Relaxed structures from a DFT study of H at the Σ3 (110) twist grain boundary in bcc Mo

They can include metastable forms and reference structures, such as a clean host or a free molecule. Learned potentials proposed many of the starting structures, and made any amorphous part.

A bicrystal and its third vector (HMo156), relaxed in r2SCAN:
157
Lattice="7.7178 5.4573 -0.0045 -7.7178 5.4573 0.0071 -1.3158 -1.0229 29.1291" pbc="T T T"
Mo -3.863 4.097 0.018
Mo 3.855 4.097 0.013
Mo -3.863 6.825 0.02
Mo 3.855 6.826 0.013
Mo -1.282 2.277 0.081
Mo 1.272 3.154 0.082
Mo -1.281 5.005 0.081
Mo 6.436 5.005 0.076
Mo -6.445 5.883 0.089
Mo 1.273 5.882 0.082
Mo -1.282 7.734 0.083
Mo 1.272 8.612 0.081
Mo -0.007 1.352 2.288
Mo 2.566 2.266 2.276
Mo -2.581 3.172 2.28
Mo -0.007 4.081 2.288
Mo -5.151 4.995 2.28
Mo 2.567 4.995 2.276
Mo -2.58 5.901 2.282
Mo 5.137 5.901 2.275
Mo -0.007 6.81 2.287
Mo 2.566 7.723 2.276
Mo -2.58 8.63 2.282
Mo -0.007 9.538 2.287
Mo -1.3 2.266 4.508
Mo 1.276 3.17 4.502
Mo -3.87 4.082 4.503
Mo 3.848 4.082 4.498
Mo -1.3 4.995 4.508
Mo 6.418 4.995 4.503
Mo -6.442 5.899 4.51
Mo 1.276 5.899 4.502
Mo -3.87 6.811 4.505
Mo 3.848 6.811 4.498
Mo -1.3 7.724 4.51
Mo 1.276 8.628 4.503
Mo -0.015 1.353 6.732
Mo 2.56 2.264 6.732
Mo -2.591 3.172 6.736
Mo -0.015 4.083 6.732
Mo -5.157 4.992 6.737
Mo 2.561 4.993 6.732
Mo -2.592 5.901 6.739
Mo 5.126 5.9 6.731
Mo -0.015 6.811 6.732
Mo 2.561 7.721 6.732
Mo -2.591 8.629 6.739
Mo -0.015 9.539 6.732
Mo -1.308 2.266 8.965
Mo 1.27 3.171 8.96
Mo -3.878 4.083 8.971
Mo 3.839 4.082 8.967
Mo -1.307 4.994 8.966
Mo 6.41 4.994 8.962
Mo -6.45 5.897 8.967
Mo 1.27 5.899 8.96
Mo -3.878 6.81 8.973
Mo 3.84 6.812 8.965
Mo -1.309 7.721 8.968
Mo 1.269 8.626 8.961
Mo -0.025 1.356 11.173
Mo 2.547 2.263 11.185
Mo -2.595 3.171 11.196
Mo -0.025 4.088 11.174
Mo -5.167 4.988 11.191
Mo 2.553 4.995 11.189
Mo -2.599 5.901 11.2
Mo 5.122 5.9 11.188
Mo -0.024 6.812 11.178
Mo 2.552 7.721 11.189
Mo -2.597 8.628 11.197
Mo -0.028 9.535 11.173
Mo -1.298 2.278 13.391
Mo 1.24 3.181 13.371
Mo -1.303 5.011 13.396
Mo 6.414 5.003 13.387
Mo -6.488 5.836 13.371
Mo 1.256 5.892 13.392
Mo -1.302 7.734 13.399
Mo 1.254 8.602 13.39
Mo -3.883 4.074 13.462
Mo 3.841 4.095 13.455
Mo -3.88 6.814 13.458
Mo 3.839 6.807 13.458
H 2.107 1.734 14.467
Mo -0.022 1.333 15.698
Mo -0.025 4.068 15.696
Mo -0.026 6.788 15.695
Mo -0.023 9.515 15.693
Mo -2.601 2.242 15.76
Mo -5.161 3.121 15.768
Mo 2.568 3.161 15.791
Mo -2.603 4.968 15.766
Mo 5.117 4.975 15.759
Mo -5.148 5.816 15.797
Mo 2.557 5.868 15.763
Mo -2.602 7.7 15.771
Mo -1.307 0.413 17.962
Mo 1.262 2.232 17.963
Mo -1.31 3.14 17.967
Mo -3.882 4.047 17.98
Mo 3.837 4.057 17.978
Mo -6.46 4.957 17.974
Mo 1.256 4.966 17.964
Mo -1.313 5.868 17.971
Mo -3.883 6.781 17.985
Mo 3.834 6.781 17.973
Mo 1.256 7.69 17.963
Mo -1.312 8.597 17.97
Mo -0.033 1.322 20.182
Mo -2.599 2.233 20.192
Mo -5.177 3.138 20.193
Mo 2.54 3.14 20.188
Mo -0.032 4.05 20.181
Mo -2.6 4.963 20.195
Mo 5.118 4.963 20.189
Mo -5.176 5.867 20.196
Mo 2.54 5.868 20.188
Mo -0.034 6.78 20.183
Mo -2.6 7.692 20.196
Mo -0.034 9.509 20.182
Mo -1.32 0.412 22.431
Mo -3.894 1.324 22.426
Mo 1.247 2.228 22.42
Mo -1.321 3.14 22.431
Mo -3.894 4.052 22.426
Mo 3.824 4.053 22.421
Mo -6.471 4.956 22.427
Mo 1.247 4.957 22.42
Mo -1.32 5.868 22.434
Mo -3.894 6.781 22.428
Mo 1.247 7.685 22.42
Mo -1.321 8.597 22.433
Mo -0.042 1.322 24.645
Mo -2.611 2.228 24.649
Mo -5.187 3.141 24.639
Mo 2.53 3.141 24.635
Mo -7.76 4.051 24.649
Mo -0.042 4.051 24.645
Mo 5.106 4.956 24.645
Mo -5.187 5.869 24.642
Mo 2.531 5.87 24.635
Mo -0.042 6.779 24.645
Mo -2.612 4.956 24.652
Mo -2.612 7.685 24.652
Mo -3.914 1.335 26.844
Mo 1.248 2.221 26.847
Mo -3.914 4.064 26.844
Mo 3.804 4.064 26.84
Mo 1.247 4.95 26.847
Mo -3.914 6.793 26.847
Mo 1.247 7.679 26.847
Mo -1.334 0.393 26.912
Mo -1.334 3.122 26.913
Mo -6.47 4.95 26.854
Mo -1.334 5.851 26.915
Mo -1.334 8.579 26.915

A bicrystal and its third vector (HMo78), relaxed in r2SCAN:
79
Lattice="7.7178 0 0.0008 0 5.4573 0.0059 -1.2908 -0.9985 29.1397" pbc="T T T"
Mo 3.857 1.382 0.01
Mo 3.857 4.111 0.01
Mo 1.273 0.449 0.08
Mo 6.439 2.3 0.077
Mo 1.273 3.178 0.079
Mo 6.44 5.029 0.077
Mo 5.141 0.464 2.272
Mo -0.003 1.373 2.285
Mo 2.571 2.286 2.272
Mo 5.142 3.192 2.272
Mo -0.003 4.102 2.285
Mo 2.57 5.014 2.272
Mo 1.283 0.462 4.5
Mo 3.855 1.374 4.494
Mo 6.425 2.287 4.501
Mo 1.283 3.191 4.5
Mo 3.854 4.103 4.494
Mo 6.425 5.016 4.501
Mo 5.135 0.464 6.729
Mo -0.005 1.373 6.729
Mo 2.57 2.284 6.728
Mo 5.136 3.193 6.729
Mo -0.006 4.102 6.73
Mo 2.571 5.011 6.729
Mo 1.281 0.461 8.957
Mo 3.853 1.374 8.963
Mo 6.421 2.285 8.958
Mo 1.281 3.19 8.957
Mo 3.852 4.103 8.965
Mo 6.422 5.014 8.959
Mo 5.135 0.464 11.191
Mo -0.01 1.375 11.172
Mo 2.564 2.283 11.183
Mo 5.137 3.191 11.191
Mo -0.014 4.103 11.168
Mo 2.569 5.011 11.185
Mo 6.433 -0.433 13.39
Mo 1.253 0.406 13.367
Mo 6.439 2.295 13.392
Mo 1.259 3.19 13.37
Mo 3.863 1.379 13.455
Mo 3.863 4.113 13.458
H 2.137 1.764 14.469
Mo 0.009 1.363 15.707
Mo 0.01 4.096 15.702
Mo 5.154 -0.451 15.768
Mo 2.604 0.401 15.798
Mo 5.155 2.277 15.77
Mo 2.603 3.186 15.798
Mo 1.296 -0.464 17.981
Mo 6.45 0.447 17.97
Mo 3.876 1.359 17.989
Mo 1.301 2.264 17.977
Mo 6.447 3.176 17.973
Mo 3.88 4.089 17.992
Mo 5.161 -0.46 20.201
Mo 2.584 0.445 20.202
Mo 0.009 1.357 20.195
Mo 5.162 2.268 20.201
Mo 2.584 3.173 20.202
Mo 0.009 4.086 20.194
Mo 1.292 -0.467 22.433
Mo 6.443 0.446 22.44
Mo 3.869 1.358 22.435
Mo 1.292 2.263 22.433
Mo 6.442 3.175 22.44
Mo 3.869 4.087 22.434
Mo 2.578 0.446 24.648
Mo 2.578 3.174 24.648
Mo 5.153 -0.466 24.659
Mo 0.005 1.356 24.659
Mo 5.153 2.263 24.658
Mo 0.005 4.085 24.658
Mo 1.297 -0.474 26.857
Mo 6.433 0.435 26.92
Mo 3.852 1.365 26.853
Mo 1.297 2.254 26.857
Mo 6.433 3.163 26.921
Mo 3.852 4.094 26.853

A bicrystal and its third vector (HMo39), relaxed in r2SCAN:
40
Lattice="7.7178 0 0.0079 0 2.7287 0.0028 -1.264 -1.0005 29.1696" pbc="T T T"
Mo 3.858 1.379 0.009
Mo 1.274 0.442 0.079
Mo 6.44 2.294 0.075
Mo 5.142 0.457 2.272
Mo -0.002 1.367 2.286
Mo 2.571 2.282 2.271
Mo 1.283 0.458 4.499
Mo 3.854 1.369 4.493
Mo 6.424 2.281 4.501
Mo 5.134 0.459 6.728
Mo -0.008 1.369 6.728
Mo 2.569 2.279 6.727
Mo 1.279 0.458 8.953
Mo 3.852 1.37 8.963
Mo 6.417 2.281 8.956
Mo 5.133 0.462 11.193
Mo -0.016 1.372 11.162
Mo 2.566 2.278 11.177
Mo 1.249 0.417 13.349
Mo 6.439 -0.437 13.398
Mo 3.872 1.388 13.465
H 2.09 1.748 14.522
Mo 0.052 1.371 15.725
Mo 5.202 -0.452 15.79
Mo 2.659 0.417 15.848
Mo 1.35 -0.465 18.013
Mo 6.503 0.451 17.997
Mo 3.934 1.363 18.027
Mo 5.218 -0.457 20.231
Mo 2.638 0.449 20.233
Mo 0.062 1.36 20.224
Mo 1.347 -0.462 22.462
Mo 6.498 0.45 22.469
Mo 3.925 1.362 22.463
Mo 5.208 -0.463 24.686
Mo 2.632 0.451 24.675
Mo 0.06 1.361 24.686
Mo 1.351 -0.468 26.887
Mo 6.487 0.436 26.949
Mo 3.908 1.372 26.882
